Relaxed point defects in TeAl2O6 (P42/mnm)

Each is one defect in a periodic cell, named by the atoms that it adds and removes. Nearby atoms may have rearranged, and its site needn't be the most stable one. Unless it was free, the lattice is the bulk crystal's, which may come from another functional.

One O vacancy (Al20O59Te10, charge +2), loosely relaxed in r2SCAN:
89
Lattice="4.4551 0 8.724 4.4551 -8.9103 0 8.9103 4.4551 0" pbc="T T T"
O 3.122 -5.818 0.03
O 5.849 -3.103 0.002
O 10.312 -3.092 0.046
O 3.074 -1.368 0
O 7.556 -1.373 0.005
Te 0.013 0.002 0.012
Te 8.909 0 0.013
O 10.272 1.368 0.013
O 7.538 3.102 0.029
Al 6.791 -6.588 1.252
Al 2.24 -2.244 1.44
Al 6.685 -2.225 1.437
O 5.311 -0.873 1.445
Al 6.633 2.176 1.416
O 5.365 -5.373 1.468
O 9.741 -5.357 1.463
O 3.612 -3.59 1.459
O 8.032 -3.613 1.464
O 12.561 -3.556 1.522
Al 11.163 -2.196 1.466
O 9.789 -0.873 1.474
O 3.522 0.874 1.457
O 8.017 0.863 1.467
O 9.805 3.623 1.516
O 7.428 -5.952 2.875
O 11.914 -5.88 2.88
Al 13.174 -4.656 2.912
Al 4.47 -4.439 2.91
Al 8.962 -4.406 2.907
O 5.814 -3.114 2.897
O 10.31 -3.102 2.906
O 3.114 -1.374 2.893
O 7.554 -1.367 2.898
O 12.034 -1.326 2.899
Al 4.442 -0.036 2.9
Al 8.903 -0.011 2.92
O 5.749 1.317 2.888
O 10.258 1.356 2.897
O 7.977 -8.055 4.345
O 5.339 -5.372 4.349
O 9.714 -5.361 4.34
O 8.036 -3.637 4.345
O 12.594 -3.554 4.3
O 9.804 3.658 4.299
Te 6.677 -2.231 4.36
Te 11.169 -2.194 4.358
O 5.298 -0.864 4.365
O 9.78 -0.864 4.359
O 8.02 0.843 4.352
O 12.522 0.848 4.365
Te 6.622 2.162 4.357
Te 11.149 2.213 4.353
Te 6.796 -6.578 4.536
O 11.992 -5.811 5.76
Al 13.373 -4.457 5.779
Al 8.972 -4.398 5.809
O 5.816 -3.128 5.82
O 10.321 -3.11 5.803
O 7.556 -1.372 5.819
O 12.037 -1.348 5.827
Al 4.446 -0.051 5.827
Al 8.907 -0.009 5.792
Al 13.352 0.015 5.83
O 5.759 1.336 5.828
O 10.246 1.372 5.807
O 12.005 3.098 5.819
O 7.621 -5.756 5.942
O 14.753 -3.075 5.858
Al 11.138 -6.685 7.231
O 14.268 -5.302 7.236
O 12.53 -3.556 7.237
O 9.783 -0.882 7.248
O 8.021 0.864 7.235
O 8.035 -8.041 7.279
O 9.815 -5.315 7.252
O 8.069 -3.564 7.265
Al 6.686 -2.245 7.287
Al 11.156 -2.217 7.288
O 5.325 -0.889 7.277
O 14.251 -0.873 7.276
O 12.487 0.879 7.274
Al 11.137 2.23 7.282
Al 15.608 -2.216 7.372
O 12.047 -5.792 8.616
O 10.287 -7.533 8.706
Te 8.938 -4.453 8.718
Te 13.397 -4.429 8.7
Te 8.889 -0.015 8.701
O 10.239 1.367 8.705

One O vacancy (Al20O59Te10, charge +1, atomic moments summing to 0.8 μB), loosely relaxed in r2SCAN:
89
Lattice="4.4551 0 8.724 4.4551 -8.9103 0 8.9103 4.4551 0" pbc="T T T"
Te 4.48 -8.894 0.013
O 5.851 -7.524 0.006
O 3.111 -5.824 0.015
O 5.831 -3.105 0.001
O 10.316 -3.086 0.027
O 3.083 -1.373 0.004
O 7.547 -1.371 0
Te 8.908 -0.001 0.006
O 10.268 1.375 0.015
O 7.555 3.103 0.026
Al 6.82 -6.557 1.295
Al 2.239 -2.243 1.445
Al 6.685 -2.226 1.438
Al 6.648 2.188 1.421
O 5.357 -5.371 1.474
O 9.767 -5.344 1.451
O 3.601 -3.598 1.463
O 8.042 -3.593 1.452
O 12.558 -3.555 1.521
Al 11.152 -2.204 1.458
O 5.314 -0.872 1.455
O 9.787 -0.872 1.469
O 3.538 0.88 1.469
O 8.022 0.864 1.464
O 9.811 3.63 1.518
O 7.521 -5.856 2.848
O 11.939 -5.876 2.882
Al 13.189 -4.635 2.918
Al 8.918 -4.454 2.91
Al 4.466 -4.444 2.928
O 5.813 -3.104 2.891
O 10.288 -3.115 2.899
O 3.115 -1.371 2.893
O 7.557 -1.364 2.895
O 12.015 -1.334 2.901
Al 4.452 -0.026 2.926
Al 8.902 -0.009 2.92
O 5.779 1.32 2.887
O 10.252 1.362 2.899
O 9.751 -5.348 4.346
O 8.05 -3.613 4.349
O 12.578 -3.561 4.309
O 9.805 3.661 4.307
O 8.07 -8.074 4.367
Te 6.675 -6.697 4.413
O 5.31 -5.293 4.365
Te 6.687 -2.238 4.362
Te 11.147 -2.215 4.358
O 5.323 -0.877 4.37
O 9.774 -0.863 4.36
O 8.029 0.847 4.356
O 12.499 0.867 4.366
Te 6.637 2.176 4.364
Te 11.143 2.225 4.358
O 7.556 -5.819 5.826
O 12.009 -5.809 5.774
Al 8.913 -4.46 5.792
Al 13.38 -4.445 5.795
O 5.813 -3.108 5.829
O 10.293 -3.122 5.808
O 7.564 -1.37 5.825
O 12.017 -1.355 5.825
Al 4.453 -0.031 5.817
Al 8.907 -0.008 5.797
Al 13.361 0.009 5.812
O 5.795 1.332 5.839
O 10.244 1.375 5.813
O 12.006 3.101 5.827
O 14.719 -3.113 5.918
Al 11.147 -6.679 7.245
O 9.79 -5.338 7.248
O 12.507 -3.568 7.249
O 8.03 0.868 7.249
O 8.057 -8.031 7.281
O 14.257 -5.322 7.251
O 8.044 -3.593 7.26
Al 6.687 -2.241 7.286
Al 11.143 -2.229 7.283
Al 15.61 -2.215 7.308
O 5.337 -0.877 7.28
O 9.782 -0.88 7.255
O 14.248 -0.864 7.272
O 12.486 0.878 7.267
Al 11.141 2.233 7.285
O 12.045 -5.782 8.627
Te 8.925 -4.465 8.719
Te 13.405 -4.42 8.702
Te 8.896 -0.011 8.712
O 10.254 1.363 8.713

One Al vacancy (Al19O60Te10, charge -3), loosely relaxed in r2SCAN:
89
Lattice="4.4551 0 8.724 4.4551 -8.9103 0 8.9103 4.4551 0" pbc="T T T"
Te 4.457 -0.004 0.004
O 5.823 1.356 0.007
O 7.534 3.069 0.002
Te 13.369 -4.451 0.099
O 12.422 -3.51 1.344
O 9.855 3.515 1.347
O 9.776 -5.319 1.441
O 8.03 -3.573 1.449
Al 11.155 -2.253 1.429
Al 2.207 -2.205 1.445
Al 6.683 -2.232 1.436
Al 6.67 -6.686 1.453
O 5.321 -5.304 1.453
O 3.581 -3.568 1.461
O 5.333 -0.886 1.464
O 9.784 -0.893 1.462
O 8.043 0.845 1.457
O 3.586 0.865 1.457
Al 6.696 2.236 1.459
O 5.862 -7.496 2.88
O 11.958 -5.873 2.887
O 7.597 -5.763 2.895
Al 4.431 -4.46 2.928
Al 8.93 -4.449 2.914
O 5.807 -3.099 2.895
O 10.236 -3.085 2.888
O 3.128 -1.373 2.9
O 7.556 -1.355 2.895
O 11.987 -1.327 2.891
Al 4.433 -0.008 2.941
Al 8.934 0.005 2.93
O 5.767 1.307 2.901
O 10.289 1.326 2.9
Te 6.665 -6.701 4.322
Te 6.7 2.241 4.331
O 8.057 -8.063 4.388
O 5.31 -5.289 4.367
O 9.764 -5.303 4.372
O 8.04 -3.581 4.359
O 12.449 -3.548 4.45
Te 11.164 -2.263 4.362
Te 6.681 -2.225 4.363
O 5.323 -0.872 4.376
O 9.775 -0.885 4.36
O 8.059 0.832 4.373
O 12.502 0.88 4.363
Te 11.113 2.258 4.377
O 9.82 3.538 4.456
Al 13.362 -4.458 5.704
O 7.547 -5.806 5.803
O 12.005 -5.823 5.835
Al 8.904 -4.453 5.792
O 5.808 -3.099 5.83
O 10.209 -3.07 5.847
O 14.721 -3.093 5.822
O 7.56 -1.356 5.828
O 11.976 -1.308 5.846
Al 4.457 0.001 5.847
Al 8.937 -0.006 5.798
Al 13.345 0.002 5.795
O 5.819 1.356 5.811
O 10.304 1.302 5.861
O 12.063 3.066 5.858
O 8.029 -3.574 7.247
O 12.473 -3.588 7.245
O 14.231 -0.882 7.241
O 8.048 -8.037 7.268
Al 11.129 -6.692 7.276
O 9.772 -5.322 7.256
O 14.236 -5.33 7.251
Al 15.611 -2.252 7.259
Al 6.661 -2.202 7.29
Al 11.134 -2.23 7.269
O 5.341 -0.858 7.273
O 9.788 -0.875 7.27
O 8.043 0.865 7.259
O 12.505 0.871 7.276
Al 11.153 2.236 7.292
O 10.293 -7.52 8.718
O 7.507 -5.771 8.694
O 11.997 -5.817 8.719
Te 13.36 -4.451 8.698
Te 8.893 -4.446 8.718
O 10.27 -3.086 8.718
O 14.682 -3.056 8.69
O 7.595 -1.399 8.707
O 11.998 -1.373 8.718
Te 13.381 -0.015 8.721
O 14.766 1.315 8.708

One Al vacancy (Al19O60Te10, charge -2, atomic moments summing to 0.9 μB), loosely relaxed in r2SCAN:
89
Lattice="4.4551 0 8.724 4.4551 -8.9103 0 8.9103 4.4551 0" pbc="T T T"
O 5.835 -7.529 0
Te 4.457 -0.001 0.003
O 5.824 1.356 0.006
O 7.536 3.076 0.007
Te 13.367 -4.452 0.08
Al 6.677 -6.68 1.449
O 9.776 -5.325 1.446
O 8.035 -3.574 1.449
O 12.427 -3.519 1.357
Al 2.217 -2.214 1.444
Al 6.683 -2.232 1.437
Al 11.149 -2.241 1.431
O 9.842 3.512 1.358
O 5.323 -5.311 1.455
O 3.584 -3.571 1.46
O 5.33 -0.886 1.463
O 9.781 -0.889 1.462
O 3.586 0.871 1.459
O 8.041 0.853 1.46
Al 6.688 2.231 1.457
O 5.856 -7.508 2.878
O 11.963 -5.86 2.888
O 7.589 -5.767 2.896
Al 4.436 -4.457 2.925
Al 8.926 -4.448 2.915
O 5.809 -3.102 2.895
O 10.243 -3.089 2.888
O 3.122 -1.369 2.898
O 7.554 -1.354 2.895
O 11.99 -1.329 2.891
Al 4.438 -0.011 2.936
Al 8.928 0.002 2.928
O 5.774 1.31 2.902
O 10.285 1.329 2.898
Te 6.67 -6.695 4.33
Te 6.695 2.235 4.338
O 8.055 -8.057 4.379
O 5.31 -5.297 4.364
O 9.764 -5.309 4.369
O 8.044 -3.581 4.359
O 12.46 -3.543 4.442
Te 11.157 -2.254 4.361
Te 6.681 -2.226 4.364
O 5.319 -0.873 4.372
O 9.773 -0.882 4.36
O 8.058 0.84 4.369
O 12.504 0.878 4.362
Te 11.117 2.249 4.374
O 9.82 3.544 4.446
Al 13.362 -4.458 5.712
O 7.548 -5.806 5.806
O 12.005 -5.817 5.83
Al 8.905 -4.452 5.793
O 5.809 -3.102 5.828
O 10.219 -3.076 5.844
O 14.721 -3.097 5.821
O 7.557 -1.352 5.827
O 11.98 -1.311 5.843
Al 4.457 0 5.837
Al 8.931 -0.005 5.8
Al 13.349 0.003 5.796
O 5.818 1.354 5.815
O 10.299 1.306 5.855
O 12.054 3.072 5.853
O 8.031 -3.574 7.249
O 12.479 -3.584 7.247
O 14.231 -0.882 7.245
O 8.048 -8.037 7.265
Al 11.132 -6.689 7.276
O 9.773 -5.328 7.256
O 14.239 -5.332 7.253
Al 6.665 -2.207 7.286
Al 11.135 -2.231 7.272
Al 15.609 -2.248 7.264
O 5.335 -0.862 7.271
O 9.785 -0.878 7.269
O 8.042 0.869 7.26
O 12.503 0.876 7.274
Al 11.146 2.233 7.291
O 7.513 -5.779 8.7
O 11.995 -5.815 8.718
Te 13.362 -4.454 8.699
Te 8.896 -4.448 8.716
O 10.274 -3.09 8.719
O 14.694 -3.065 8.698
O 7.583 -1.389 8.71
O 11.997 -1.37 8.72
Te 13.377 -0.013 8.721
O 14.759 1.325 8.711

One Te vacancy (Al20O60Te9, charge -6), loosely relaxed in r2SCAN:
89
Lattice="4.4551 0 8.724 4.4551 -8.9103 0 8.9103 4.4551 0" pbc="T T T"
O 3.155 -1.42 0.005
Te 4.414 -0.008 0.009
Te 8.934 0.012 -0.001
O 5.761 1.318 0.002
O 10.328 1.296 0.002
O 7.456 2.982 0.001
Al 6.619 -6.75 1.382
Al 11.202 -2.295 1.423
Al 6.686 -2.227 1.438
Al 6.745 2.291 1.391
O 5.327 -5.277 1.478
O 9.772 -5.306 1.5
O 3.588 -3.559 1.462
O 8.029 -3.561 1.455
Al 2.174 -2.171 1.453
O 5.34 -0.895 1.477
O 9.785 -0.901 1.461
O 3.595 0.849 1.514
O 8.044 0.82 1.49
O 12.373 -3.48 1.648
O 9.898 3.459 1.647
Al 13.372 -4.46 2.604
O 5.806 -7.534 2.892
O 7.543 -5.794 2.867
O 12.006 -5.838 2.916
Al 4.435 -4.431 2.925
Al 8.883 -4.447 2.907
O 5.816 -3.098 2.894
O 10.157 -3.037 2.932
O 7.574 -1.365 2.894
O 11.951 -1.256 2.931
Al 8.943 -0.025 2.929
O 5.818 1.351 2.885
O 3.205 -1.424 2.952
Al 4.47 -0.009 2.957
O 10.332 1.252 2.957
O 8.051 -8.043 4.339
Te 6.69 -6.703 4.335
O 5.294 -5.325 4.322
O 8.037 -3.588 4.332
Te 11.152 -2.249 4.337
O 9.756 -5.299 4.351
O 12.46 -3.613 4.365
Te 6.673 -2.21 4.376
O 9.786 -0.871 4.383
O 5.364 -0.845 4.35
O 8.067 0.841 4.363
O 12.53 0.867 4.393
Te 6.685 2.227 4.357
Te 11.134 2.245 4.38
O 9.773 3.584 4.376
O 12.005 -5.808 5.83
O 7.491 -5.71 5.758
Al 8.881 -4.433 5.785
Al 13.354 -4.45 5.758
O 5.872 -3.202 5.783
O 10.25 -3.093 5.82
O 14.619 -3.034 5.762
O 7.666 -1.422 5.782
O 12.007 -1.36 5.82
Al 8.94 -0.011 5.808
Al 13.389 -0.028 5.789
O 10.282 1.335 5.848
O 5.818 1.381 5.799
O 12.019 3.075 5.823
Al 4.452 0.002 6.11
O 7.926 -7.917 7.068
O 5.451 -0.979 7.066
O 9.78 -5.278 7.225
O 14.229 -5.308 7.201
O 12.484 -3.563 7.238
O 8.051 0.848 7.215
O 12.498 0.819 7.237
Al 11.078 -6.749 7.325
O 8.039 -3.558 7.255
Al 15.65 -2.287 7.262
Al 6.622 -2.163 7.292
Al 11.138 -2.232 7.278
O 9.794 -0.898 7.259
O 14.236 -0.899 7.253
Al 11.206 2.291 7.334
O 10.368 -7.441 8.714
O 7.496 -5.754 8.713
O 12.063 -5.777 8.713
Te 8.891 -4.472 8.718
Te 13.409 -4.45 8.705
O 10.277 -3.092 8.72
O 14.669 -3.038 8.71
O 12.001 -1.366 8.719

One Te vacancy (Al20O60Te9, charge -5, atomic moments summing to 0.8 μB), loosely relaxed in r2SCAN:
89
Lattice="4.4551 0 8.724 4.4551 -8.9103 0 8.9103 4.4551 0" pbc="T T T"
O 3.143 -1.414 0.004
Te 4.417 -0.009 0.007
O 5.765 1.318 0.003
O 10.32 1.307 0.003
O 7.465 2.992 0.011
Al 6.618 -6.751 1.373
Al 11.19 -2.288 1.421
Al 2.18 -2.183 1.448
Al 6.685 -2.227 1.436
Al 6.737 2.283 1.39
O 5.328 -5.283 1.475
O 9.771 -5.309 1.496
O 3.586 -3.563 1.46
O 8.031 -3.56 1.457
O 5.335 -0.895 1.477
O 9.787 -0.899 1.459
O 8.042 0.822 1.489
O 3.592 0.852 1.507
O 12.395 -3.49 1.631
O 9.89 3.482 1.633
Al 13.369 -4.462 2.662
O 5.805 -7.539 2.894
O 7.542 -5.799 2.868
O 12.005 -5.835 2.913
Al 8.886 -4.451 2.906
Al 4.44 -4.436 2.922
O 5.814 -3.097 2.896
O 10.177 -3.049 2.926
O 3.178 -1.408 2.941
O 7.57 -1.363 2.896
O 11.967 -1.284 2.92
Al 8.938 -0.021 2.927
O 5.818 1.349 2.888
O 10.321 1.269 2.947
Al 4.467 -0.006 2.953
Te 6.69 -6.698 4.335
O 5.3 -5.321 4.33
O 8.037 -3.59 4.337
Te 11.15 -2.246 4.342
O 8.052 -8.044 4.351
O 9.759 -5.303 4.351
O 12.474 -3.608 4.354
Te 6.674 -2.213 4.373
O 5.35 -0.851 4.361
O 9.787 -0.868 4.377
O 8.065 0.845 4.363
O 12.524 0.863 4.385
Te 6.684 2.227 4.357
Te 11.134 2.24 4.38
O 9.772 3.586 4.365
O 12.006 -5.808 5.827
O 7.503 -5.727 5.769
Al 13.357 -4.452 5.762
Al 8.886 -4.438 5.787
O 5.856 -3.174 5.795
O 10.254 -3.095 5.818
O 14.647 -3.05 5.774
O 7.647 -1.409 5.788
O 12.01 -1.361 5.819
Al 8.938 -0.008 5.808
Al 13.384 -0.022 5.793
O 10.282 1.34 5.847
O 5.819 1.377 5.801
O 12.019 3.081 5.821
Al 4.456 0.003 6.052
O 7.935 -7.941 7.084
O 5.429 -0.968 7.086
O 9.781 -5.28 7.226
O 14.231 -5.31 7.208
O 12.489 -3.563 7.238
O 12.496 0.825 7.239
O 8.053 0.85 7.219
Al 11.086 -6.742 7.324
O 8.037 -3.56 7.255
Al 15.644 -2.275 7.268
Al 6.634 -2.17 7.295
Al 11.139 -2.232 7.279
O 9.792 -0.898 7.258
O 14.238 -0.895 7.254
Al 11.205 2.292 7.341
O 10.358 -7.451 8.704
O 7.504 -5.765 8.713
O 12.058 -5.776 8.712
Te 8.897 -4.471 8.716
Te 13.406 -4.45 8.708
O 10.277 -3.091 8.719
O 14.681 -3.044 8.712
O 12.001 -1.367 8.72
Te 13.382 0.013 8.723

One interstitial O atom (Al20O61Te10, charge -2), loosely relaxed in r2SCAN:
91
Lattice="4.4551 0 8.724 4.4551 -8.9103 0 8.9103 4.4551 0" pbc="T T T"
O 5.167 -7.137 0.04
Te 13.322 -4.407 0.005
O 5.826 1.377 0.002
Al 6.707 -6.853 1.36
Al 11.122 -2.251 1.439
Al 2.253 -2.247 1.411
Al 6.636 -2.204 1.426
O 5.324 -0.864 1.439
Al 6.672 2.217 1.441
O 5.382 -5.272 1.494
O 9.778 -5.324 1.47
O 12.357 -3.675 1.525
O 3.575 -3.629 1.472
O 8.027 -3.576 1.469
O 9.771 -0.887 1.467
O 8.044 0.867 1.458
O 9.776 3.588 1.45
O 3.838 1.029 1.703
O 5.808 -7.588 2.876
O 7.533 -5.787 2.908
O 12.024 -5.824 2.913
Al 4.481 -4.462 2.907
Al 8.897 -4.477 2.924
Al 13.348 -4.482 2.911
O 5.82 -3.086 2.912
O 10.236 -3.102 2.912
O 12.019 -1.375 2.889
O 3.129 -1.348 2.875
O 7.557 -1.347 2.902
Al 4.545 -0.007 2.94
Al 8.915 0.007 2.911
O 10.286 1.356 2.874
O 5.905 1.322 2.96
Te 6.696 -6.699 4.336
O 9.795 -0.871 4.332
O 12.542 0.859 4.332
Te 11.179 2.237 4.33
O 8.067 -8.057 4.382
O 5.318 -5.333 4.356
O 9.776 -5.34 4.363
O 8.054 -3.601 4.369
O 12.506 -3.602 4.357
Te 6.703 -2.227 4.374
Te 11.148 -2.241 4.352
O 5.332 -0.873 4.388
O 8.107 0.863 4.355
Te 6.727 2.219 4.401
O 9.783 3.582 4.356
O 7.551 -5.823 5.817
O 12.005 -5.774 5.826
Al 8.923 -4.477 5.807
Al 13.364 -4.46 5.8
O 5.817 -3.106 5.831
O 10.261 -3.094 5.811
O 14.695 -3.098 5.794
O 7.579 -1.357 5.83
O 12.005 -1.351 5.815
Al 4.443 -0.008 5.821
Al 9.009 -0.012 5.78
Al 13.368 -0.007 5.788
O 10.377 1.323 5.766
O 12.032 3.091 5.811
O 5.834 1.324 5.858
O 8.321 1.04 7.012
O 7.921 -8.11 7.207
O 9.829 -5.293 7.228
O 8.029 -3.632 7.241
O 14.224 -0.889 7.24
O 12.498 0.865 7.249
O 14.239 -5.319 7.251
O 12.485 -3.572 7.253
Al 6.707 -2.246 7.297
Al 11.09 -2.206 7.294
Al 15.579 -2.244 7.266
O 5.316 -0.865 7.276
O 9.781 -0.867 7.278
Al 11.129 2.216 7.286
Al 11.191 -6.845 7.356
O 7.469 -5.796 8.719
O 11.994 -5.815 8.723
Te 8.923 -4.498 8.72
Te 13.342 -4.457 8.723
O 10.272 -3.099 8.72
O 14.699 -3.085 8.718
O 7.648 -1.555 8.718
O 12.008 -1.376 8.721
Te 13.361 -0.013 8.715
Te 8.757 0.098 8.719
O 6.936 0.716 8.704
O 14.719 1.34 8.716
O 11.998 3.078 8.723

One interstitial O atom (Al20O61Te10, charge -1, atomic moments summing to 0.9 μB), loosely relaxed in r2SCAN:
91
Lattice="4.4551 0 8.724 4.4551 -8.9103 0 8.9103 4.4551 0" pbc="T T T"
O 7.53 -5.856 0
O 3.059 -5.798 0.025
Te 4.481 -4.471 0.019
O 7.57 -1.38 -0.001
Te 8.934 -0.015 0
O 10.301 1.339 0.007
O 5.861 1.354 0.007
O 5.175 -7.071 0.526
Al 11.148 -2.283 1.444
Al 2.248 -2.224 1.422
Al 6.682 -2.229 1.435
O 5.334 -0.867 1.447
Al 6.716 2.239 1.417
Al 6.663 -6.647 1.485
O 9.777 -5.345 1.467
O 12.32 -3.756 1.516
O 3.578 -3.576 1.468
O 8.037 -3.598 1.465
O 9.795 -0.897 1.469
O 3.579 0.879 1.46
O 8.063 0.865 1.459
O 9.816 3.591 1.474
O 5.442 -5.119 1.552
O 5.808 -7.557 2.945
O 12.032 -5.851 2.903
O 7.576 -5.818 2.924
Al 8.918 -4.463 2.93
Al 13.35 -4.469 2.909
Al 4.464 -4.416 2.94
O 5.818 -3.059 2.918
O 10.248 -3.097 2.916
O 3.121 -1.354 2.888
O 7.581 -1.354 2.893
O 12.043 -1.377 2.891
Al 4.469 0.004 2.908
Al 8.934 -0.007 2.91
O 5.824 1.342 2.875
O 10.285 1.351 2.886
O 9.805 -0.87 4.347
O 8.081 0.845 4.349
Te 6.695 2.201 4.343
Te 11.151 2.233 4.347
O 8.063 -8.054 4.361
Te 6.694 -6.693 4.383
O 5.332 -5.319 4.372
O 9.789 -5.328 4.359
O 8.065 -3.595 4.368
O 12.509 -3.611 4.367
Te 6.709 -2.216 4.366
Te 11.161 -2.242 4.358
O 5.333 -0.863 4.354
O 12.524 0.866 4.363
O 9.774 3.583 4.351
O 7.57 -5.815 5.836
O 12.022 -5.814 5.798
Al 8.932 -4.466 5.811
Al 13.379 -4.472 5.798
O 5.85 -3.132 5.807
O 10.281 -3.108 5.821
O 14.731 -3.114 5.844
O 12.033 -1.365 5.82
O 7.577 -1.344 5.835
Al 4.465 -0.035 5.804
Al 8.983 -0.013 5.779
Al 13.387 -0.005 5.802
O 5.832 1.328 5.782
O 10.329 1.334 5.797
O 11.994 3.117 5.8
O 8.07 -8.026 7.244
Al 11.198 -6.72 7.238
O 5.186 -1.063 7.202
O 8.271 0.968 7.164
O 9.812 -5.352 7.26
O 14.239 -5.35 7.257
O 8.057 -3.607 7.264
O 12.491 -3.606 7.255
Al 6.668 -2.242 7.278
Al 11.148 -2.235 7.285
Al 15.615 -2.24 7.299
O 9.823 -0.891 7.252
O 14.256 -0.885 7.254
O 12.514 0.855 7.254
Al 11.179 2.229 7.286
O 6.321 0.707 8.2
Te 8.976 -8.869 8.719
Te 13.363 -4.478 8.722
O 10.285 -3.081 8.709
O 14.714 -3.098 8.711
O 7.597 -1.409 8.693
Te 8.919 0.014 8.696
O 12.019 3.09 8.715

One interstitial Al atom (Al21O60Te10, charge +3), loosely relaxed in r2SCAN:
91
Lattice="4.4551 0 8.724 4.4551 -8.9103 0 8.9103 4.4551 0" pbc="T T T"
O 5.938 -7.706 0.162
O 2.97 -1.203 0.162
Al 6.715 -6.365 1.432
O 9.778 -5.347 1.446
O 8.056 -3.594 1.446
Al 2.197 -2.538 1.423
Al 6.704 -2.271 1.434
Al 11.118 -2.18 1.435
O 9.765 -0.858 1.441
O 8.043 0.894 1.441
Al 6.682 2.228 1.444
O 5.292 -5.317 1.452
O 3.618 -3.59 1.451
O 12.476 -3.559 1.453
O 5.345 -0.895 1.452
O 3.702 0.941 1.465
O 9.664 3.516 1.465
Al 2.227 0.004 1.576
O 5.923 -7.653 2.772
O 2.993 -1.249 2.772
O 7.562 -5.76 2.913
O 11.967 -5.8 2.896
Al 4.453 -4.455 2.921
Al 8.957 -4.431 2.918
O 5.823 -3.13 2.889
O 10.288 -3.102 2.883
O 7.532 -1.356 2.886
O 11.993 -1.323 2.889
Al 4.634 0.011 2.949
Al 8.866 -0.025 2.908
O 5.856 1.347 2.898
O 10.259 1.314 2.907
Al 13.188 -4.462 2.955
O 8.089 -8.039 4.32
O 5.303 -5.373 4.322
O 9.733 -0.882 4.348
O 8.046 0.872 4.349
O 12.51 0.926 4.32
O 9.747 3.602 4.317
Te 6.723 -6.677 4.366
Te 11.141 -6.682 4.38
O 9.77 -5.339 4.359
O 8.084 -3.576 4.356
O 12.521 -3.548 4.362
Te 6.696 -2.258 4.355
Te 11.123 -2.204 4.353
O 5.304 -0.904 4.358
Te 11.097 2.233 4.359
O 7.553 -5.778 5.818
O 12.026 -5.806 5.826
Al 8.93 -4.447 5.787
Al 13.372 -4.444 5.793
O 5.808 -3.126 5.809
O 10.294 -3.127 5.814
O 14.754 -3.115 5.794
O 7.515 -1.338 5.834
O 11.993 -1.326 5.806
Al 4.467 -0.001 5.774
Al 8.886 -0.014 5.766
Al 13.354 0.001 5.777
O 5.837 1.325 5.844
O 10.252 1.347 5.811
O 11.988 3.132 5.788
O 8.044 -7.971 7.22
O 14.249 -5.332 7.24
O 12.532 -3.563 7.245
O 9.772 -0.939 7.22
O 14.205 -0.884 7.238
O 12.487 0.892 7.234
Al 11.134 2.229 7.247
Al 11.186 -6.7 7.277
O 9.774 -5.386 7.267
O 8.057 -3.523 7.264
Al 11.167 -2.268 7.259
Al 6.633 -2.22 7.26
Al 15.57 -2.175 7.27
O 5.279 -0.867 7.274
O 8.074 0.856 7.277
O 7.537 -5.79 8.713
O 12.006 -5.788 8.685
Te 8.914 -4.452 8.684
Te 13.411 -4.432 8.701
Te 17.685 -4.444 8.67
O 10.29 -3.117 8.712
O 14.766 -3.081 8.711
O 11.966 -1.367 8.708
Te 9.044 -0.011 8.67
Te 13.321 -0.017 8.695
O 14.728 1.334 8.677
O 10.323 1.357 8.704
O 11.95 3.101 8.705

One interstitial Al atom (Al21O60Te10, charge +2, atomic moments summing to 0.9 μB), loosely relaxed in r2SCAN:
91
Lattice="4.4551 0 8.724 4.4551 -8.9103 0 8.9103 4.4551 0" pbc="T T T"
O 2.96 -1.193 0.15
O 6.079 -7.606 0.198
Al 6.719 -6.33 1.415
O 3.588 -3.572 1.444
O 8.07 -3.581 1.446
Al 2.152 -2.491 1.434
Al 6.709 -2.273 1.431
O 5.352 -0.916 1.448
O 9.774 -0.863 1.437
O 8.046 0.878 1.449
Al 6.681 2.216 1.449
O 5.288 -5.286 1.458
O 9.788 -5.34 1.454
Al 11.136 -2.192 1.451
Al 2.204 0.049 1.536
O 3.736 0.918 1.486
O 12.42 -3.551 1.569
O 9.711 3.476 1.564
O 5.926 -7.633 2.784
O 3.009 -1.245 2.789
O 11.967 -5.824 2.911
O 7.567 -5.75 2.904
Al 13.197 -4.483 2.95
Al 4.44 -4.439 2.918
Al 8.96 -4.43 2.92
O 5.827 -3.128 2.885
O 10.257 -3.08 2.901
O 7.541 -1.361 2.884
O 11.98 -1.301 2.904
Al 4.62 -0.004 2.941
Al 8.875 -0.034 2.915
O 5.857 1.333 2.906
O 10.271 1.29 2.924
O 8.091 -8.033 4.31
O 5.301 -5.364 4.308
O 5.312 -0.908 4.346
O 12.517 0.926 4.324
O 9.743 3.595 4.335
Te 6.718 -6.676 4.353
O 9.772 -5.34 4.362
O 8.085 -3.578 4.355
O 12.506 -3.566 4.366
Te 6.7 -2.259 4.354
Te 11.125 -2.21 4.358
O 9.735 -0.888 4.359
O 8.048 0.861 4.355
Te 6.686 2.219 4.392
Te 11.102 2.235 4.36
O 7.54 -5.759 5.8
O 12.024 -5.81 5.838
Al 8.928 -4.449 5.789
Al 13.367 -4.446 5.795
O 5.818 -3.144 5.796
O 10.293 -3.13 5.822
O 14.718 -3.091 5.769
O 7.529 -1.349 5.826
O 11.998 -1.33 5.807
Al 4.464 -0.007 5.761
Al 8.892 -0.019 5.77
Al 13.36 -0.005 5.771
O 10.256 1.337 5.808
O 11.986 3.117 5.781
O 5.839 1.327 5.853
O 7.963 -7.985 7.093
O 14.257 -5.326 7.235
O 12.546 -3.549 7.246
Al 6.605 -2.201 7.25
Al 15.575 -2.181 7.246
O 5.276 -0.9 7.185
O 9.775 -0.95 7.222
O 14.214 -0.885 7.238
O 12.486 0.876 7.229
Al 11.128 2.214 7.245
Al 11.194 -6.709 7.31
O 9.772 -5.378 7.273
O 8.046 -3.52 7.262
Al 11.171 -2.271 7.261
O 8.094 0.855 7.269
Te 17.614 -4.43 8.631
O 7.547 -5.807 8.709
O 12.041 -5.746 8.684
Te 8.898 -4.442 8.686
Te 13.43 -4.422 8.701
O 10.29 -3.117 8.71
O 14.784 -3.079 8.709
O 11.973 -1.37 8.707
Te 9.037 -0.026 8.673
Te 13.329 -0.019 8.693
O 10.317 1.335 8.707
O 14.72 1.34 8.676
O 11.914 3.047 8.702
